Relaxed structures from a DFT study of interstitial F in B4C (Cm)

They can include metastable forms and reference structures, such as a clean host or a free molecule. Learned potentials proposed many of the starting structures, and made any amorphous part.

A periodic cell (B96C24F, charge +1), relaxed in DD-RSH-CAM:
121
Lattice="-4.8622 0 8.8409 -8.7521 -5.594 -0.0004 8.7521 -5.594 0.0004" pbc="T T T"
B -4.375 -2.814 0.011
B 0.867 -9.745 0.513
B -3.49 -6.954 0.514
B 0.885 -7.019 0.49
B 5.249 -6.968 0.54
B -3.507 -4.244 0.534
B 5.252 -4.238 0.52
B 0.876 -4.141 0.49
B 0.874 -1.428 0.508
B -1.994 -9.293 1.335
B -1.984 -7.492 1.331
B -6.372 -6.493 1.329
B 2.392 -6.485 1.317
B -6.379 -4.695 1.329
B 2.39 -4.68 1.307
B -2.004 -3.704 1.348
B -0.571 -10.28 1.426
B -4.939 -7.474 1.417
B 3.804 -7.483 1.426
B -0.559 -6.488 1.402
B -0.564 -4.674 1.414
B -4.955 -3.713 1.441
B 3.813 -3.697 1.419
B -2.001 -1.909 1.357
B -0.574 -0.91 1.428
B 0.96 -7.003 2.226
B 0.957 -4.156 2.241
B 0.946 -9.759 2.259
B -3.422 -6.968 2.267
B 5.317 -6.972 2.285
B -3.438 -4.227 2.293
B 5.323 -4.222 2.264
B 0.949 -1.421 2.26
B 1.837 -5.571 2.748
B -2.555 -8.398 2.784
B -6.93 -5.588 2.777
B -2.563 -2.812 2.815
B -4.347 -8.386 2.892
B -8.728 -5.597 2.903
B 0.073 -5.604 2.868
B -4.39 -2.776 2.91
C 1.043 -8.363 3.048
C -3.257 -5.607 3.126
C 5.444 -5.594 3.096
C 1.095 -2.793 3.08
B -0.298 -8.426 3.511
B -0.252 -2.789 3.544
B -4.621 -5.588 3.551
B 4.095 -5.577 3.565
C -1.608 -8.444 4.071
C -5.971 -5.557 4.066
C 2.745 -5.548 4.056
C -1.581 -2.84 4.088
B -6.794 -8.372 4.404
C -5.066 -8.372 4.376
B 1.845 -8.339 4.397
B -2.278 -5.688 4.365
C -0.594 -5.651 4.366
C -9.464 -5.614 4.392
C -5.233 -2.686 4.353
B -2.439 -0.02 4.413
B -1.57 -9.782 4.939
B -1.482 -7.105 4.931
B -5.922 -6.932 4.926
B 2.725 -6.878 4.927
B -6.091 -4.203 4.911
B -1.367 -4.237 4.903
B 2.836 -4.2 4.923
B -1.568 -1.468 4.946
F -3.598 -3.999 5.359
B -4.413 -9.282 5.748
B -4.405 -7.486 5.737
B -4.784 -3.438 5.71
B -3.003 -10.283 5.847
B -7.368 -7.469 5.838
B -2.921 -6.578 5.827
B -8.811 -6.504 5.76
B -0.021 -6.521 5.761
B -2.657 -4.898 5.839
B -8.837 -4.706 5.761
B 0.061 -4.737 5.766
B -7.461 -3.674 5.846
B 1.422 -3.692 5.848
B -4.541 -1.753 5.773
B 1.333 -7.467 5.857
B -3.025 -0.903 5.851
B -5.837 -9.784 6.678
B -1.494 -9.784 6.695
B -1.434 -7.063 6.691
B -5.844 -6.943 6.671
B 2.807 -6.901 6.699
B -5.95 -4.183 6.685
B -1.352 -4.206 6.69
B -1.496 -1.441 6.691
B -4.964 -8.371 7.195
B -9.368 -5.606 7.212
B -0.541 -5.63 7.216
B -5.062 -2.721 7.224
B -6.762 -8.371 7.314
B -11.165 -5.601 7.327
B -2.332 -5.638 7.343
B -6.836 -2.767 7.34
C -1.334 -8.417 7.522
C -5.725 -5.559 7.482
C 3.014 -5.54 7.519
C -1.342 -2.83 7.502
B -2.683 -8.408 7.992
B -7.069 -5.593 7.982
B 1.687 -5.572 8.022
B -2.688 -2.78 7.988
C -4.028 -8.385 8.486
C -8.409 -5.594 8.496
C 0.354 -5.614 8.527
C -4.047 -2.78 8.453
B -4.863 -11.181 8.832
B -9.221 -8.394 8.828
C -7.496 -8.388 8.804
C -11.89 -5.591 8.808
B -4.854 -5.574 8.808
C -3.112 -5.59 8.791
C -7.529 -2.795 8.831

A periodic cell (B96C24F, net moment 1 μB), relaxed in DD-RSH-CAM:
121
Lattice="-4.8622 0 8.8409 -8.7521 -5.594 -0.0004 8.7521 -5.594 0.0004" pbc="T T T"
C -2.636 -2.795 0.013
B 0.905 -9.722 0.523
B 0.909 -7.064 0.52
B -3.508 -6.956 0.525
B 5.158 -6.926 0.522
B -3.587 -4.257 0.52
B 0.876 -4.193 0.529
B 5.248 -4.23 0.524
B 0.878 -1.405 0.529
B -2 -9.281 1.342
B -2.001 -7.502 1.339
B -6.363 -6.478 1.346
B 2.376 -6.512 1.348
B -6.375 -4.681 1.347
B 2.39 -4.714 1.344
B -2.06 -3.852 1.302
B -2.075 -1.723 1.3
B -0.545 -10.208 1.422
B -4.948 -7.48 1.433
B 3.771 -7.49 1.435
B -0.543 -6.575 1.421
B -0.603 -4.843 1.391
B -4.977 -3.697 1.435
B 3.806 -3.707 1.435
B -0.604 -0.757 1.399
F -0.692 -2.806 1.916
B 0.959 -9.746 2.283
B -7.747 -6.999 2.29
B -3.433 -6.966 2.276
B 0.959 -7.038 2.28
B 5.29 -6.959 2.291
B -3.452 -4.222 2.289
B 1.006 -4.192 2.292
B 5.321 -4.219 2.275
B -2.559 -8.389 2.794
B -6.921 -5.578 2.8
B 1.832 -5.61 2.799
B -4.355 -8.391 2.913
B -8.724 -5.581 2.906
B 0.028 -5.61 2.904
B -4.416 -2.797 2.924
B -2.68 -2.792 2.91
C 1.092 -8.391 3.119
C -3.309 -5.598 3.107
C 5.441 -5.584 3.11
C 1.118 -2.797 3.136
B -0.348 -2.801 3.284
B -0.263 -8.391 3.574
B -4.648 -5.603 3.601
B 4.103 -5.582 3.604
C -1.606 -8.391 4.078
C -5.988 -5.587 4.1
C 2.762 -5.603 4.101
C -1.621 -2.797 4.084
B -6.807 -8.394 4.435
C -5.08 -8.389 4.405
B -11.178 -5.597 4.422
C -9.453 -5.59 4.396
B -2.425 -5.594 4.421
C -0.7 -5.593 4.395
B -6.812 -2.799 4.447
C -5.1 -2.796 4.421
B -1.558 -9.751 4.945
B -1.554 -7.031 4.943
B -1.557 -4.143 4.94
B -1.552 -1.451 4.94
B -5.937 -6.956 4.955
B 2.811 -6.956 4.969
B -5.937 -4.234 4.966
B 2.817 -4.234 4.953
B -4.428 -9.291 5.767
B -4.428 -7.494 5.765
B -8.805 -6.499 5.761
B -0.052 -6.491 5.766
B -8.807 -4.698 5.766
B -0.053 -4.689 5.757
B -4.431 -3.699 5.784
B -4.431 -1.898 5.783
B -3.001 -10.277 5.854
B -7.381 -7.484 5.858
B 1.368 -7.482 5.873
B -2.999 -6.506 5.854
B -3.001 -4.686 5.852
B -7.383 -3.706 5.874
B 1.373 -3.704 5.86
B -2.998 -0.909 5.853
B -1.486 -9.765 6.694
B -5.866 -6.972 6.696
B -1.481 -7.016 6.69
B 2.887 -6.966 6.717
B -5.863 -4.223 6.714
B -1.488 -4.165 6.69
B 2.888 -4.217 6.695
B -1.488 -1.427 6.688
B -4.987 -8.391 7.212
B -9.368 -5.6 7.203
B -0.615 -5.585 7.201
B -4.989 -2.797 7.236
B -6.784 -8.392 7.332
B -11.157 -5.595 7.326
B -2.406 -5.596 7.324
B -6.791 -2.798 7.353
C -1.335 -8.387 7.51
C -5.73 -5.607 7.526
C 3.023 -5.582 7.528
C -1.362 -2.796 7.522
B -2.683 -8.392 7.972
B -7.077 -5.592 7.998
B 1.674 -5.592 7.997
B -2.706 -2.796 8.007
C -4.021 -8.393 8.478
C -8.428 -5.596 8.498
C 0.323 -5.587 8.497
C -4.041 -2.797 8.53
B -4.84 -11.142 8.83
C -7.514 -8.389 8.817
B -0.491 -8.391 8.836
C -11.878 -5.583 8.814
B -4.839 -5.646 8.827
C -3.126 -5.603 8.812
B -0.491 -2.798 8.84

A periodic cell (B96C24F, charge -1), relaxed in DD-RSH-CAM:
121
Lattice="-4.8622 0 8.8409 -8.7521 -5.594 -0.0004 8.7521 -5.594 0.0004" pbc="T T T"
B 0.008 -11.155 0.003
B 0.008 -5.627 0.003
C -2.669 -2.796 0.006
B 0.888 -9.73 0.528
B 0.89 -7.051 0.527
B -3.509 -6.955 0.524
B 5.165 -6.936 0.526
B -3.584 -4.252 0.525
B 0.882 -4.19 0.542
B 5.247 -4.232 0.523
B 0.886 -1.402 0.54
B -2.001 -9.284 1.343
B -2.002 -7.5 1.342
B -6.355 -6.466 1.347
B 2.365 -6.52 1.343
B -6.387 -4.67 1.341
B 2.396 -4.724 1.347
B -2.117 -3.805 1.312
B -2.117 -1.792 1.311
B -0.556 -10.229 1.424
B -4.947 -7.479 1.432
B 3.751 -7.5 1.423
B -0.556 -6.55 1.426
B -0.63 -4.803 1.407
B -5.001 -3.688 1.424
B 3.806 -3.709 1.434
B -0.63 -0.787 1.408
F -0.536 -2.792 1.937
B 0.948 -9.753 2.283
B -7.704 -6.999 2.308
B -3.435 -6.967 2.275
B 0.948 -7.029 2.281
B 5.26 -6.963 2.271
B -3.492 -4.224 2.27
B 1.045 -4.189 2.31
B 5.319 -4.221 2.273
B -2.562 -8.39 2.793
B -6.911 -5.572 2.798
B 1.841 -5.616 2.799
B -2.648 -2.797 2.826
B -4.355 -8.392 2.914
B -8.722 -5.6 2.901
B 0.03 -5.588 2.902
B -4.389 -2.798 2.925
C 1.087 -8.39 3.116
C -3.31 -5.6 3.1
C 5.442 -5.588 3.1
C 1.183 -2.797 3.159
B -0.302 -2.798 3.257
B -0.266 -8.391 3.569
B -4.645 -5.586 3.59
B 4.106 -5.602 3.591
C -1.595 -2.798 4.046
C -1.607 -8.39 4.077
C -5.981 -5.582 4.104
C 2.771 -5.606 4.105
C -5.062 -8.389 4.42
C -9.449 -5.598 4.392
B -2.424 -5.585 4.413
C -0.697 -5.587 4.393
B -6.811 -2.799 4.443
C -5.096 -2.796 4.421
B -2.424 -0.013 4.412
B -6.778 -8.393 4.454
B -1.559 -9.758 4.939
B -1.555 -7.024 4.938
B -1.555 -4.129 4.925
B -1.55 -1.466 4.923
B -5.925 -6.95 4.965
B 2.811 -6.959 4.971
B -5.937 -4.23 4.969
B 2.83 -4.238 4.964
B -2.999 -10.285 5.848
B -4.42 -9.293 5.778
B -4.421 -7.49 5.777
B -8.805 -6.504 5.756
B -2.998 -6.498 5.849
B -0.055 -6.487 5.766
B -8.809 -4.702 5.763
B -3 -4.679 5.844
B -0.054 -4.685 5.755
B -4.433 -3.696 5.787
B -4.434 -1.902 5.785
B -2.998 -0.916 5.845
B -7.373 -7.484 5.862
B 1.366 -7.482 5.871
B -7.385 -3.707 5.871
B 1.381 -3.705 5.864
B -1.489 -9.769 6.686
B -5.863 -6.968 6.707
B -1.487 -7.014 6.685
B 2.884 -6.968 6.72
B -5.866 -4.221 6.719
B -1.492 -4.163 6.683
B 2.892 -4.22 6.706
B -1.489 -1.431 6.68
B -4.983 -8.39 7.221
B -9.373 -5.604 7.199
B -0.62 -5.582 7.2
B -4.991 -2.796 7.243
B -6.782 -8.392 7.334
B -11.163 -5.595 7.318
B -2.412 -5.595 7.319
B -6.802 -2.798 7.354
C -1.359 -8.391 7.498
C -5.74 -5.602 7.535
C 3.014 -5.586 7.535
C -1.36 -2.797 7.52
B -2.695 -8.39 7.991
B -7.086 -5.58 8.019
B 1.668 -5.606 8.019
B -2.704 -2.797 8.007
C -4.03 -8.389 8.497
C -8.442 -5.599 8.492
C 0.312 -5.588 8.493
C -4.036 -2.795 8.532
C -7.51 -8.389 8.82
B -0.52 -8.392 8.838
C -11.884 -5.585 8.813
C -3.133 -5.598 8.814
B -0.488 -2.798 8.84
